Relaxed surfaces of AlCaMnF7 (P2/m)

Miller indices refer to the conventional cell with roughly a = 7.4 Å, b = 3.6 Å, c = 6.2 Å, beta = 120.9°. A slab's termination, or an adsorbate's site, needn't be the most stable one. Unless it was free, the lattice is the bulk crystal's, which may come from another functional.

A (011) slab (8 Al, 8 Ca, 56 F and 8 Mn atoms), relaxed in PBEsol:
80
Lattice="7.399 0 0 -0.8809 12.8585 0 0 0 26.9797" pbc="T T F"
F 5.823 7.736 7.896
F -0.524 10.453 7.874
F 2.491 0.806 8.257
F 4.73 2.06 8.273
F 6.3 4.517 8.407
F 2.266 10.897 8.504
F 0.819 8.343 8.622
F 1.659 3.043 8.839
Al 6.601 9.028 8.92
Mn 0.641 11.879 8.925
Ca 6.851 2.499 9.011
Al 3.187 2.222 9.07
Mn 5.373 6.076 9.059
Ca 2.877 8.974 9.178
F 4.969 9.556 9.375
F 0.12 0.367 9.674
F 3.608 6.821 9.686
F 3.849 3.653 9.975
F 6.406 7.612 10.301
F -0.103 10.065 10.279
F 3.281 1.373 10.602
F 6.241 2.332 11.135
F 5.753 5.292 11.107
F 1.509 11.861 11.1
F 2.325 8.844 11.341
F 0.763 6.195 11.431
F 3.931 12.566 11.699
Ca 6.949 0.246 11.938
Mn 4.767 3.482 11.935
Ca 2.869 6.698 11.918
Al 6.557 6.761 11.921
Al 3.193 0.319 12.088
Mn 0.865 10.051 12.127
F 1.586 0.994 12.416
F 4.945 7.322 12.369
F 3.407 4.657 12.803
F -0.079 8.19 12.79
F -0.669 11.154 12.904
F 3.989 1.684 13.052
F 6.697 5.821 13.463
F 2.202 12.092 13.52
F 5.79 3.371 13.93
F 2.167 6.76 14.079
F 6.372 0.398 14.179
F 1.578 9.723 14.193
F 0.795 4.06 14.566
F 3.953 10.591 14.614
Al 6.586 4.735 14.895
Mn 0.633 7.862 14.857
Mn 5.011 1.573 15.048
Ca 2.83 4.81 15.045
Al 2.341 11.152 15.062
Ca 6.028 11.216 15.065
F 4.967 5.347 15.283
F 6.573 9.069 15.642
F 0.736 11.718 15.551
F 3.537 2.723 15.848
F -0.009 6.052 15.883
F 3.145 12.621 15.876
F 6.498 3.681 16.38
F 1.601 7.848 16.704
F 2.492 10.301 16.682
F 5.93 1.401 17.007
F 2.261 4.688 17.309
F 5.29 11.093 17.296
F 3.929 8.357 17.606
Ca 6.021 8.94 17.806
Al 6.592 2.833 17.913
Mn 3.525 11.836 17.925
Ca 2.927 2.556 17.972
F 0.721 2.012 18.145
Mn 0.858 6.034 18.058
Al 2.298 8.885 18.063
F 0.681 9.569 18.362
F 6.632 7.016 18.478
F 3.479 0.537 18.574
F 5.048 2.995 18.709
F -0.111 4.249 18.725
F 2.024 7.46 19.108
F 3.076 10.176 19.087

A (011) slab (4 Al, 4 Ca, 28 F and 4 Mn atoms), relaxed in PBEsol with the first 17 atoms held:
40
Lattice="7.2081 0 0 -3.3454 6.5995 0 0 0 26.4324" pbc="T T F"
F 3.428 3.549 11.043
Mn 0.024 1.839 11.448
Al 3.628 1.839 11.448
Ca 1.956 5.139 11.448
F 3.829 0.13 11.852
F 6.859 0.031 12.23
F 2.035 1.901 12.395
F 4.535 2.299 12.943
F -0.173 2.697 13.49
F 2.212 4.567 13.655
F -1.966 4.468 14.033
Mn 1.838 2.759 14.438
Al 5.442 2.759 14.438
Ca 3.77 6.059 14.438
F 5.643 1.049 14.842
F 1.465 0.95 15.22
F 3.849 2.821 15.385
F 3.45 1.036 7.524
F 1.416 2.525 7.693
F 5.812 2.726 7.747
F -1.478 5.877 8.159
Al 1.905 1.011 8.404
Ca 0.022 4.182 8.437
Mn 5.314 1.015 8.499
F 1.588 5.729 9.103
F 0.3 0.926 9.248
F 2.702 1.354 9.926
F 5.226 1.775 10.485
F 0.414 3.611 10.523
F -0.811 3.246 15.868
F 1.593 3.686 16.211
F 3.911 5.526 16.683
F -0.113 5.511 16.956
Ca 1.732 0.434 17.419
Al 0.064 3.797 17.437
Mn 3.376 3.789 17.55
F 0.278 2.065 17.822
F 3.181 1.953 18.023
F -1.574 3.947 18.226
F 1.465 4.216 18.529

A (001) slab (4 Al, 4 Ca, 28 F and 4 Mn atoms), relaxed in PBEsol with the first 14 atoms held:
40
Lattice="7.2323 0 0 0 7.399 0 0 0 25.2332" pbc="T T F"
Mn 1.808 1.63 11.434
Mn 5.424 1.63 11.434
F 0 2.484 12.407
F 3.616 2.484 12.407
F 1.808 0.185 12.826
F 5.424 0.185 12.826
F 0 4.874 13.374
F 3.616 4.874 13.374
Al 0 3.259 14.092
F 1.808 3.259 14.092
Al 3.616 3.259 14.092
F 5.424 3.259 14.092
Ca 0 6.959 14.092
Ca 3.616 6.959 14.092
F 1.808 3.475 7.1
F 5.424 3.475 7.1
F 0 0.85 7.945
F 3.616 0.85 7.945
Ca 0 3.155 8.158
Ca 3.616 3.155 8.158
F 0 5.326 8.909
F 3.616 5.326 8.909
Al 0 7.018 9.12
Al 3.616 7.018 9.12
F 1.808 7.002 9.242
F 5.424 7.002 9.242
F 1.808 2.649 9.778
F 5.424 2.649 9.778
F 0 0.435 10.696
F 3.616 0.435 10.696
F 0 1.635 14.81
F 3.616 1.635 14.81
F 1.808 6.404 15.409
F 5.424 6.404 15.409
F 0 4.018 15.766
F 3.616 4.018 15.766
Mn 1.808 5.026 16.857
Mn 5.424 5.026 16.857
F 0 5.397 17.741
F 3.616 5.397 17.741

A (10-1) slab (4 Al, 4 Ca, 28 F and 4 Mn atoms), relaxed in PBEsol with the first 18 atoms held:
40
Lattice="7.2323 0 0 -3.6161 6.7378 0 0 0 25.881" pbc="T T F"
F -1.808 3.656 10.977
F 1.808 3.656 10.977
Ca 0 2.273 11.262
Ca 3.616 2.273 11.262
Mn -1.808 5.642 11.262
Mn 1.808 5.642 11.262
F 1.808 0.89 11.546
F 5.424 0.89 11.546
F 0 5.399 12.533
F 3.616 5.399 12.533
F 0 2.987 13.348
F 3.616 2.987 13.348
F -1.808 4.546 14.181
Al 0 4.546 14.181
F 1.808 4.546 14.181
Al 3.616 4.546 14.181
F 0 6.106 15.013
F 3.616 6.106 15.013
F 0 6.268 6.908
F 3.616 6.268 6.908
Al 0 0.017 8.475
Al 3.616 0.017 8.475
F -1.808 6.647 8.704
F 1.808 6.648 8.704
F 0 1.617 9.141
F 3.616 1.617 9.141
F 0 5.73 9.993
F 3.616 5.73 9.993
F 0 3.753 15.838
F 3.616 3.753 15.838
F 1.808 1.399 16.941
F 5.424 1.398 16.941
Ca 0 0.086 17.009
Ca 3.616 0.086 17.009
Mn -1.808 3.445 17.333
Mn 1.808 3.445 17.333
F -1.808 5.525 17.574
F 1.808 5.525 17.574
F 0 3.112 18.285
F 3.616 3.112 18.285

A (101) slab (8 Al, 8 Ca, 56 F and 8 Mn atoms), relaxed in PBEsol:
80
Lattice="7.2323 0 0 3.6161 11.9102 0 0 0 28.2296" pbc="T T F"
F 8.198 11.732 6.471
F 5.223 8.941 8.021
F 8.855 9.723 8.115
Al 8.38 11.495 8.097
F 0.843 2.027 8.342
F 4.323 1.502 8.474
F 6.255 0.022 8.874
Mn 2.55 2.384 9.133
F 7.044 11.115 9.118
Mn 6.235 2.166 9.151
Ca 3.472 8.741 9.184
Ca 6.966 8.808 9.261
F 3.438 6.57 9.421
F 3.695 3.989 9.495
F 6.782 4.074 9.494
F 7.182 6.622 9.46
F 1.693 5.153 10.608
F 8.915 8.794 10.635
Al 3.496 5.345 10.715
Al 7.121 5.357 10.712
F 5.212 8.697 10.683
F 5.305 5.671 10.925
F 1.959 1.91 11.012
F 5.584 1.856 11.056
F 3.578 4.141 12.018
F 7.101 4.151 12.02
F 3.342 6.724 11.964
F 7.301 6.728 11.985
Mn 5.349 7.709 12.419
Ca 3.73 1.975 12.476
Ca 7.332 2.005 12.505
Mn 8.976 8.072 12.507
F 3.579 11.701 12.745
F 7.254 11.683 12.72
F 3.719 9.104 13.011
F 7.062 9.113 12.98
F 1.885 1.954 13.854
F 5.484 2.124 13.892
F 9.019 10.385 13.999
Al 3.592 10.579 14.122
Al 7.208 10.578 14.108
F 5.403 10.771 14.231
F 5.484 7.123 14.338
F 9.118 7.292 14.376
F 3.719 0.142 15.219
F 7.062 0.133 15.25
F 3.638 9.473 15.509
F 7.195 9.455 15.484
Mn 1.744 1.174 15.723
Ca 7.332 7.241 15.725
Mn 5.349 1.537 15.811
Ca 3.73 7.271 15.754
F 7.301 2.518 16.245
F 3.578 5.105 16.212
F 7.101 5.095 16.209
F 3.342 2.522 16.265
F 9.191 7.336 17.217
F 5.584 7.39 17.173
F 5.305 3.575 17.304
F 5.212 0.549 17.547
Al 3.496 3.901 17.514
Al 7.121 3.889 17.518
F 1.683 0.452 17.594
F 1.693 4.093 17.622
F 6.782 5.172 18.735
F 3.695 5.257 18.735
F 7.182 2.624 18.77
F 3.438 2.676 18.808
Ca 6.966 0.438 18.969
Ca 3.472 0.505 19.045
Mn 2.55 6.862 19.097
Mn 6.235 7.08 19.078
F 3.428 10.041 19.111
F 6.255 9.224 19.356
F 4.323 7.744 19.756
F 8.076 7.219 19.888
Al 4.764 9.661 20.133
F 5.239 11.433 20.114
F 5.223 0.305 20.209
F 4.582 9.424 21.759
